Relaxed point defects in AlP (F-43m)

Each is one defect in a periodic cell, named by the atoms that it adds and removes. Nearby atoms may have rearranged, and its site needn't be the most stable one. Unless it was free, the lattice is the bulk crystal's, which may come from another functional.

One interstitial C atom (Al27CP27, charge -1, atomic moments summing to 0.5 μB), loosely relaxed in r2SCAN:
55
Lattice="-8.2192 0 8.2192 0 8.2192 8.2192 -8.2192 8.2192 0" pbc="T T T"
Al -8.131 8.343 0.234
Al -5.777 8.289 2.652
Al -8.26 10.714 2.739
P -4.132 4.12 4.072
P -6.927 6.835 4.107
P -9.691 9.505 4.14
Al -2.724 2.755 5.417
Al -5.486 5.536 5.403
Al -0.009 5.517 5.509
Al -8.3 8.159 5.505
Al -5.553 10.944 5.465
P -6.84 4.155 6.722
P -12.25 9.518 6.691
P -4.114 6.897 6.793
P -6.905 9.55 6.846
P -9.599 12.348 6.823
P -9.646 6.76 6.868
Al -5.091 3.002 7.807
Al -2.634 5.621 8.145
Al -8.231 5.387 8.216
Al -10.998 8.186 8.208
Al -5.518 8.181 8.207
Al -2.765 10.948 8.219
Al -8.256 10.951 8.199
Al -5.517 13.709 8.209
P -12.144 12.48 9.465
P -9.595 4.041 9.62
P -6.876 6.777 9.566
P -12.435 6.91 9.595
P -9.618 9.562 9.559
P -4.149 9.557 9.577
P -6.892 12.325 9.577
P -9.58 15.119 9.605
P -14.338 10.66 9.69
C -15.466 9.307 9.928
Al -10.99 5.496 10.921
Al -8.241 8.176 10.922
Al -11.02 10.945 10.89
Al -5.505 10.949 10.931
Al -13.799 13.458 10.859
Al -2.832 8.143 10.976
Al -8.281 13.675 10.957
P -9.623 6.863 12.319
P -12.432 9.591 12.257
P -6.874 9.566 12.286
P -9.639 12.279 12.31
P -12.45 14.939 12.268
P -15.203 12.272 12.354
Al -5.518 8.163 13.643
Al -10.977 8.288 13.661
Al -8.233 10.93 13.674
Al -11.028 13.649 13.673
P -9.556 9.593 15.114
P -12.388 12.299 15.071
P -15.105 15.149 15.13

One interstitial C atom (Al27CP27, charge +1, atomic moments summing to 0.5 μB), loosely relaxed in r2SCAN:
55
Lattice="-8.2192 0 8.2192 0 8.2192 8.2192 -8.2192 8.2192 0" pbc="T T T"
Al -5.477 2.736 2.745
Al -0.21 2.721 2.677
Al -2.699 5.44 2.769
Al -5.219 7.958 2.889
P -4.108 4.108 4.12
P -6.851 6.836 4.103
P -9.64 9.561 4.118
Al -5.538 10.962 5.439
Al -5.505 0.011 5.513
Al -8.206 2.732 5.487
Al -5.481 5.47 5.483
Al -8.218 8.233 5.464
Al -2.724 8.191 5.492
Al -10.926 10.969 5.468
P -9.572 6.841 6.815
P -4.116 6.849 6.847
P -12.252 9.571 6.818
P -6.858 9.59 6.835
P -6.841 4.108 6.866
P -9.572 12.34 6.851
Al -5.199 2.941 8.062
Al -8.215 5.497 8.218
Al -2.709 5.506 8.206
Al -10.897 8.205 8.215
Al -5.487 8.226 8.211
Al -8.213 10.956 8.216
Al -2.812 10.984 8.189
Al -5.508 13.696 8.216
Al -0.173 8.252 8.304
P -9.648 4.148 9.522
P -14.274 9.526 9.549
P -12.229 6.756 9.552
P -6.853 6.862 9.582
C -15.925 9.63 9.611
P -9.572 9.59 9.595
P -4.126 9.594 9.582
P -6.848 12.321 9.593
P -12.249 12.404 9.637
P -9.637 15.043 9.646
Al -5.516 5.483 10.964
Al -8.207 8.22 10.968
Al -2.805 8.204 10.982
Al -10.903 10.967 10.963
Al -8.218 13.674 10.954
P -15.139 12.284 12.25
P -9.575 6.85 12.334
P -12.295 9.615 12.338
P -6.845 9.595 12.34
P -9.573 12.338 12.358
P -12.385 15.061 12.358
Al -16.419 13.707 13.709
Al -10.983 13.699 13.696
P -12.396 12.34 15.024
P -9.636 9.63 15.053
P -15.111 15.145 15.154

One interstitial C atom (Al27CP27, charge +3, atomic moments summing to 0.4 μB), loosely relaxed in r2SCAN:
55
Lattice="-8.2192 0 8.2192 0 8.2192 8.2192 -8.2192 8.2192 0" pbc="T T T"
Al -5.563 5.561 0.041
Al -0.055 0.052 0.059
Al -2.585 2.591 0.121
Al -2.617 0.052 2.628
Al -0.064 2.619 2.624
Al -8.173 5.455 2.741
Al -5.469 8.172 2.747
Al -5.483 2.759 2.763
Al -2.763 5.497 2.766
P -4.096 4.103 4.102
P -6.832 6.824 4.11
P -9.575 9.579 4.147
Al -8.181 2.737 5.469
Al -2.754 2.754 5.485
Al -10.725 5.479 5.479
Al -5.466 5.453 5.471
Al -8.184 8.171 5.476
Al -2.748 8.178 5.473
Al -5.498 10.717 5.495
Al -5.557 0.063 5.557
Al -0.051 5.564 5.567
P -6.837 4.099 6.843
P -4.106 6.825 6.839
P -12.305 9.579 6.844
P -9.577 12.309 6.838
P -9.556 6.877 6.89
P -6.885 9.536 6.892
Al -5.464 2.731 8.182
Al -8.185 5.464 8.189
Al -2.736 5.457 8.181
Al -10.961 8.23 8.242
Al -5.469 8.172 8.19
Al -8.23 10.958 8.235
P -12.293 12.288 9.549
P -9.579 4.154 9.6
P -12.32 6.841 9.579
P -6.889 6.881 9.561
P -15.02 9.59 9.598
P -9.594 9.597 9.593
P -4.145 9.575 9.592
P -6.831 12.31 9.577
P -9.586 15.013 9.593
Al -5.476 5.478 10.722
Al -8.242 8.236 10.965
Al -10.957 10.942 10.962
P -9.583 6.849 12.322
P -12.308 9.547 12.307
P -6.846 9.583 12.309
P -9.547 12.292 12.296
P -12.507 14.848 12.508
P -14.813 12.526 12.554
C -13.299 13.353 13.26
P -12.566 12.54 14.772
P -9.598 9.596 15.025
P -15.14 15.153 15.138

One interstitial B atom (Al27BP27, charge +3), relaxed in r2SCAN:
55
Lattice="-8.2192 0 8.2192 0 8.2192 8.2192 -8.2192 8.2192 0" pbc="T T T"
Al -0.072 0.059 0.078
Al -2.659 2.667 0.062
Al -5.565 5.567 0.054
Al -2.658 0.069 2.658
Al -0.062 2.665 2.657
Al -8.183 5.465 2.741
Al -5.476 8.18 2.743
Al -5.479 2.757 2.758
Al -2.759 5.487 2.762
P -4.102 4.106 4.106
P -6.835 6.83 4.11
P -9.581 9.59 4.142
Al -8.182 2.721 5.478
Al -2.753 2.756 5.483
Al -10.735 5.463 5.477
Al -5.469 5.459 5.474
Al -8.19 8.184 5.468
Al -2.736 8.181 5.481
Al -5.479 10.738 5.484
Al -5.566 0.052 5.57
Al -0.049 5.567 5.568
P -6.836 4.094 6.839
P -4.103 6.83 6.839
P -12.307 9.573 6.84
P -9.572 12.314 6.839
P -9.558 6.873 6.879
P -6.877 9.552 6.88
Al -5.473 2.723 8.186
Al -8.186 5.461 8.188
Al -2.735 5.464 8.187
Al -10.956 8.227 8.234
Al -5.464 8.183 8.191
Al -8.226 10.959 8.23
P -12.292 12.282 9.54
P -9.587 4.153 9.587
P -12.314 6.846 9.581
P -6.878 6.875 9.56
P -15.039 9.604 9.613
P -9.583 9.588 9.586
P -4.143 9.59 9.582
P -6.836 12.315 9.578
P -9.613 15.029 9.617
Al -5.473 5.464 10.734
Al -8.231 8.228 10.961
Al -10.946 10.936 10.951
P -9.577 6.845 12.316
P -12.3 9.544 12.304
P -6.837 9.574 12.31
P -9.538 12.283 12.298
P -12.441 14.876 12.448
P -14.878 12.452 12.475
B -13.267 13.297 13.261
P -12.474 12.459 14.88
P -9.61 9.605 15.045
P -15.149 15.152 15.153

One interstitial B atom (Al27BP27, charge +1), loosely relaxed in r2SCAN:
55
Lattice="-8.2192 0 8.2192 0 8.2192 8.2192 -8.2192 8.2192 0" pbc="T T T"
Al -0.039 0.044 0.041
Al -5.537 5.527 0.026
Al -5.476 2.748 2.747
Al -8.188 5.479 2.737
Al -5.483 8.184 2.737
Al -2.746 5.485 2.75
P -4.107 4.114 4.109
P -6.85 6.849 4.119
P -9.579 9.597 4.115
Al -10.838 5.454 5.441
Al -5.513 0.02 5.518
Al -8.185 2.73 5.478
Al -2.743 2.748 5.479
Al -5.476 5.474 5.48
Al -0.02 5.524 5.542
Al -8.226 8.202 5.485
Al -2.731 8.183 5.486
Al -5.483 10.776 5.49
P -6.848 4.114 6.85
P -12.32 9.587 6.84
P -9.588 12.326 6.847
P -9.603 6.867 6.872
P -4.116 6.85 6.853
P -6.9 9.565 6.902
Al -5.475 2.73 8.188
Al -8.209 5.485 8.211
Al -2.732 5.48 8.192
Al -5.484 8.2 8.229
Al -10.962 8.251 8.253
Al -8.262 10.96 8.266
P -12.313 12.318 9.52
P -9.583 4.129 9.588
P -12.327 6.844 9.585
P -6.871 6.865 9.608
P -15.045 9.603 9.602
P -9.648 9.642 9.648
P -4.115 9.595 9.582
P -6.843 12.327 9.591
P -9.593 15.054 9.597
Al -5.435 5.454 10.837
Al -16.405 10.956 10.949
Al -10.943 16.42 10.946
Al -8.251 8.253 10.964
Al -11.073 11.062 11.076
P -9.579 6.843 12.33
P -12.329 9.517 12.334
P -6.837 9.585 12.323
P -9.521 12.32 12.319
P -12.399 14.998 12.405
P -14.949 12.416 12.467
B -12.865 12.827 12.862
P -9.601 9.605 15.047
P -12.463 12.422 14.952
P -15.112 15.126 15.116
Al -10.947 10.956 16.412

One interstitial B atom (Al27BP27, charge -1), loosely relaxed in r2SCAN:
55
Lattice="-8.2192 0 8.2192 0 8.2192 8.2192 -8.2192 8.2192 0" pbc="T T T"
Al -5.467 2.89 2.655
Al -5.455 8.174 2.727
Al -8.24 10.805 2.719
P -4.085 4.143 4.108
P -6.856 6.844 4.111
P -9.638 9.523 4.131
Al -5.617 0.572 5.339
Al -8.306 2.889 5.495
Al -5.474 5.491 5.486
Al -8.237 8.178 5.509
Al -2.709 8.172 5.475
Al -5.477 10.841 5.487
Al -10.954 10.972 5.495
Al -8.163 13.546 5.453
P -6.853 4.145 6.875
P -9.605 6.811 6.884
P -4.099 6.846 6.863
P -6.866 9.534 6.888
P -12.308 9.622 6.879
P -9.591 12.281 6.887
Al -2.717 10.889 8.244
Al -13.689 10.979 8.235
Al -10.967 13.652 8.23
Al -8.215 5.479 8.28
Al -10.894 8.244 8.288
Al -5.484 8.174 8.252
Al -8.274 10.879 8.281
P -15.049 9.517 9.54
P -6.882 12.4 9.517
P -9.572 4.05 9.611
P -12.302 6.811 9.571
P -6.769 6.766 9.624
P -4.137 9.578 9.623
P -12.315 12.295 9.613
P -9.606 15.09 9.57
P -9.485 9.481 9.707
Al -10.909 10.888 10.911
Al -8.235 13.718 10.945
Al -10.903 5.481 10.963
Al -11.05 16.384 11.02
Al -13.751 13.576 11.057
Al -7.55 7.737 11.627
P -7.011 9.977 12.17
P -12.296 9.533 12.317
P -15.097 12.114 12.315
P -9.659 12.401 12.301
P -9.551 6.76 12.412
P -12.454 14.932 12.432
B -14.337 15.101 13.048
Al -10.999 13.66 13.748
P -14.971 14.913 14.919
P -9.559 9.576 15.043
P -12.318 12.223 15.077
Al -16.375 16.377 16.338
Al -13.654 13.657 16.392

One interstitial B atom (Al27BP27, charge -3), loosely relaxed in r2SCAN:
55
Lattice="-8.2192 0 8.2192 0 8.2192 8.2192 -8.2192 8.2192 0" pbc="T T T"
Al -2.783 2.767 0.081
Al -5.513 5.567 0.132
Al -5.478 2.739 2.747
Al -8.097 5.558 2.716
Al -0.077 2.767 2.786
P -4.109 4.133 4.113
P -6.797 6.949 4.1
P -9.616 9.542 4.123
Al -8.152 2.774 5.433
Al -5.476 5.526 5.476
Al -0.119 5.56 5.507
Al -8.257 8.167 5.544
Al -10.959 10.958 5.48
P -6.845 4.153 6.842
P -9.68 6.713 6.761
P -4.101 6.948 6.806
P -12.319 9.54 6.818
P -6.84 9.58 6.849
P -9.588 12.333 6.849
Al -5.44 2.761 8.138
Al -2.708 5.556 8.105
Al -8.226 0.107 8.216
Al -8.216 5.563 8.223
Al -10.895 8.169 8.18
Al -8.21 10.951 8.216
Al -5.539 8.165 8.27
P -12.233 12.36 9.332
P -9.595 4.154 9.598
P -12.339 6.954 9.644
P -4.116 9.541 9.627
P -9.578 9.582 9.585
P -15.073 9.704 9.587
P -6.849 12.332 9.594
P -9.555 15.111 9.56
P -6.749 6.703 9.69
Al -8.172 8.167 10.897
Al -10.9 11.163 10.89
Al -10.965 5.526 10.965
Al -13.681 8.373 10.979
Al -10.982 16.36 10.994
Al -13.431 13.168 11.22
P -9.354 12.378 12.23
P -9.638 6.95 12.336
P -6.823 9.545 12.324
P -12.324 9.706 12.308
B -12.324 11.655 12.348
P -12.327 14.977 12.336
P -15.318 12.371 12.426
Al -11.221 13.174 13.457
Al -10.988 8.366 13.669
Al -13.674 16.362 13.674
Al -13.764 11.189 13.781
P -9.601 9.705 15.061
P -15.103 15.112 15.103
P -12.428 12.381 15.339

One interstitial B atom (Al27BP27, charge -2, atomic moments summing to 0.2 μB), loosely relaxed in r2SCAN:
55
Lattice="-8.2192 0 8.2192 0 8.2192 8.2192 -8.2192 8.2192 0" pbc="T T T"
Al -5.46 2.862 2.663
Al -5.458 8.177 2.718
Al -8.25 10.795 2.725
P -4.091 4.141 4.111
P -6.857 6.844 4.107
P -9.64 9.52 4.134
Al -5.375 0.576 5.12
Al -8.301 2.878 5.496
Al -5.477 5.485 5.484
Al -8.238 8.178 5.504
Al -2.709 8.169 5.477
Al -5.48 10.847 5.492
Al -10.988 10.93 5.491
Al -8.173 13.537 5.482
P -6.852 4.138 6.884
P -9.607 6.819 6.892
P -4.102 6.841 6.864
P -6.866 9.533 6.894
P -12.337 9.614 6.904
P -9.621 12.261 6.884
Al -2.717 10.886 8.234
Al -10.963 13.656 8.244
Al -8.213 5.479 8.281
Al -5.479 8.172 8.259
Al -10.909 8.26 8.291
Al -8.276 10.887 8.283
Al -13.691 10.973 8.263
P -15.067 9.513 9.541
P -6.87 12.394 9.526
P -9.573 4.05 9.608
P -12.303 6.804 9.57
P -6.777 6.773 9.63
P -4.123 9.574 9.615
P -12.335 12.327 9.642
P -9.597 15.108 9.556
P -9.49 9.488 9.71
Al -10.921 10.898 10.91
Al -8.242 13.725 10.93
Al -10.911 5.474 10.972
Al -11.058 16.383 11.04
Al -13.786 13.606 11.116
Al -7.553 7.75 11.64
P -6.997 9.974 12.186
P -12.302 9.534 12.321
P -15.119 12.103 12.328
P -9.654 12.403 12.297
P -9.552 6.755 12.418
P -12.44 14.967 12.438
B -14.352 15.102 13.054
Al -10.993 13.671 13.735
P -14.979 14.919 14.912
P -9.556 9.576 15.038
P -12.316 12.236 15.073
Al -16.369 16.349 16.316
Al -13.671 13.659 16.382

One interstitial B atom (Al27BP27, atomic moments summing to 0.4 μB), loosely relaxed in r2SCAN:
55
Lattice="-8.2192 0 8.2192 0 8.2192 8.2192 -8.2192 8.2192 0" pbc="T T T"
Al -5.463 2.852 2.687
Al -8.231 5.499 2.732
Al -2.716 5.456 2.743
Al -5.465 8.178 2.733
Al -8.262 10.823 2.702
P -4.086 4.12 4.125
P -6.851 6.839 4.112
P -9.642 9.517 4.121
Al -8.213 13.583 5.427
Al -5.477 0.414 5.488
Al -8.275 2.85 5.5
Al -10.995 5.464 5.535
Al -5.478 5.477 5.486
Al -8.231 8.178 5.498
Al -2.745 8.182 5.475
Al -5.492 10.877 5.473
Al -10.927 10.973 5.498
P -6.838 4.118 6.878
P -9.599 6.825 6.884
P -4.104 6.833 6.858
P -6.866 9.549 6.865
P -9.555 12.286 6.901
P -12.223 9.629 6.957
Al -13.648 5.464 8.188
Al -8.22 5.456 8.247
Al -5.487 8.181 8.217
Al -2.74 10.918 8.224
Al -10.96 13.658 8.221
Al -10.836 8.231 8.347
Al -8.239 10.873 8.299
Al -13.683 10.971 8.255
P -15.061 9.517 9.542
P -6.865 12.39 9.541
P -9.588 4.061 9.594
P -12.3 6.825 9.584
P -6.785 6.77 9.575
P -4.153 9.59 9.588
P -12.279 12.285 9.626
P -9.611 15.083 9.573
P -9.411 9.462 9.773
Al -10.882 10.873 10.945
Al -2.828 8.205 10.96
Al -13.754 13.579 10.966
Al -7.69 7.792 11.491
P -12.318 9.551 12.317
P -6.869 9.847 12.313
P -15.109 12.164 12.293
P -9.64 12.391 12.319
P -9.606 6.771 12.397
P -12.487 15.003 12.425
B -6.236 6.76 12.945
P -14.979 15.005 14.918
P -9.595 9.59 15.031
P -12.34 12.26 15.062
Al -8.224 8.207 16.357

One interstitial B atom (Al64BP64, charge +2, atomic moments summing to 0.4 μB), relaxed in r2SCAN:
129
Lattice="-10.9589 0 10.9589 0 10.9589 10.9589 -10.9589 10.9589 0" pbc="T T T"
Al -2.759 2.758 0.019
Al -0.063 0.064 0.061
Al -8.301 8.303 0.054
Al -5.484 2.749 2.747
Al -8.222 5.497 2.748
Al -2.749 5.483 2.748
Al -10.971 8.237 2.749
Al -5.495 8.226 2.749
Al -8.237 10.972 2.75
Al -2.759 0.019 2.758
Al -0.021 2.758 2.758
P -4.116 4.118 4.115
P -6.855 6.859 4.117
P -9.599 9.6 4.115
P -12.342 12.342 4.125
Al -2.749 2.749 5.482
Al -8.222 2.752 5.491
Al -10.949 5.481 5.478
Al -5.486 5.488 5.484
Al -13.663 8.214 5.47
Al -8.228 8.229 5.484
Al -2.751 8.226 5.492
Al -10.965 10.964 5.482
Al -5.481 10.952 5.479
Al -8.216 13.665 5.472
P -9.589 6.853 6.85
P -6.852 9.592 6.85
P -6.855 4.122 6.852
P -4.119 6.859 6.852
P -12.329 9.592 6.852
P -15.091 12.311 6.861
P -9.592 12.329 6.851
P -12.309 15.095 6.861
Al -10.971 2.751 8.234
Al -5.493 2.752 8.219
Al -13.663 5.472 8.213
Al -8.228 5.485 8.226
Al -2.75 5.497 8.219
Al -16.276 8.208 8.206
Al -10.954 8.219 8.217
Al -5.485 8.229 8.226
Al -13.686 10.962 8.218
Al -8.22 10.955 8.218
Al -2.751 10.972 8.235
Al -10.963 13.685 8.217
Al -5.473 13.665 8.214
Al -8.212 16.274 8.211
Al -8.298 0.06 8.296
Al -0.056 8.302 8.298
P -9.599 4.118 9.597
P -12.327 6.854 9.589
P -6.852 6.853 9.586
P -15.059 9.615 9.615
P -9.588 9.589 9.586
P -4.116 9.6 9.597
P -17.813 12.347 9.601
P -12.332 12.333 9.592
P -6.852 12.328 9.59
P -15.066 15.07 9.578
P -9.617 15.056 9.615
P -12.344 17.817 9.6
Al -5.48 5.481 10.946
Al -8.236 2.751 10.969
Al -10.965 5.484 10.963
Al -13.683 8.221 10.96
Al -8.219 8.219 10.952
Al -2.75 8.237 10.969
Al -16.455 10.979 10.976
Al -10.954 10.957 10.951
Al -5.484 10.964 10.964
Al -13.703 13.705 10.958
Al -8.219 13.684 10.961
Al -10.977 16.456 10.975
P -12.342 4.127 12.34
P -15.09 6.869 12.309
P -9.591 6.854 12.325
P -17.815 9.606 12.342
P -12.331 9.599 12.328
P -6.853 9.592 12.326
P -15.068 12.335 12.329
P -9.595 12.333 12.329
P -4.126 12.342 12.34
P -17.8 15.064 12.317
P -12.332 15.071 12.329
P -6.864 15.095 12.307
P -15.062 17.801 12.316
P -9.602 17.818 12.342
P -20.563 12.361 12.358
P -12.359 20.566 12.357
Al -8.214 5.472 13.66
Al -10.962 8.221 13.681
Al -5.472 8.214 13.66
Al -13.703 10.964 13.701
Al -8.22 10.962 13.683
Al -16.438 13.701 13.699
Al -10.961 13.705 13.701
Al -13.701 16.438 13.699
P -17.783 17.784 15.027
P -12.31 6.869 15.088
P -15.068 9.587 15.065
P -9.616 9.616 15.058
P -17.802 12.323 15.062
P -12.332 12.335 15.066
P -6.865 12.311 15.088
P -20.516 15.075 15.07
P -15.07 15.072 15.068
P -9.582 15.07 15.064
P -12.319 17.801 15.06
P -15.073 20.516 15.07
Al -8.206 8.207 16.274
Al -10.949 5.444 16.395
Al -13.701 13.701 16.436
Al -16.436 16.435 16.434
Al -16.4 21.907 16.397
Al -10.978 10.979 16.453
P -12.344 9.606 17.812
P -15.064 12.322 17.8
P -9.603 12.347 17.811
P -17.785 15.032 17.784
P -12.32 15.064 17.799
P -15.029 17.784 17.781
P -17.94 20.429 17.94
P -20.417 17.946 17.953
B -18.605 18.624 18.598
P -17.955 17.949 20.413
P -15.072 15.074 20.515
P -12.359 12.361 20.561
P -20.618 20.624 20.615
Al -16.397 16.402 21.908
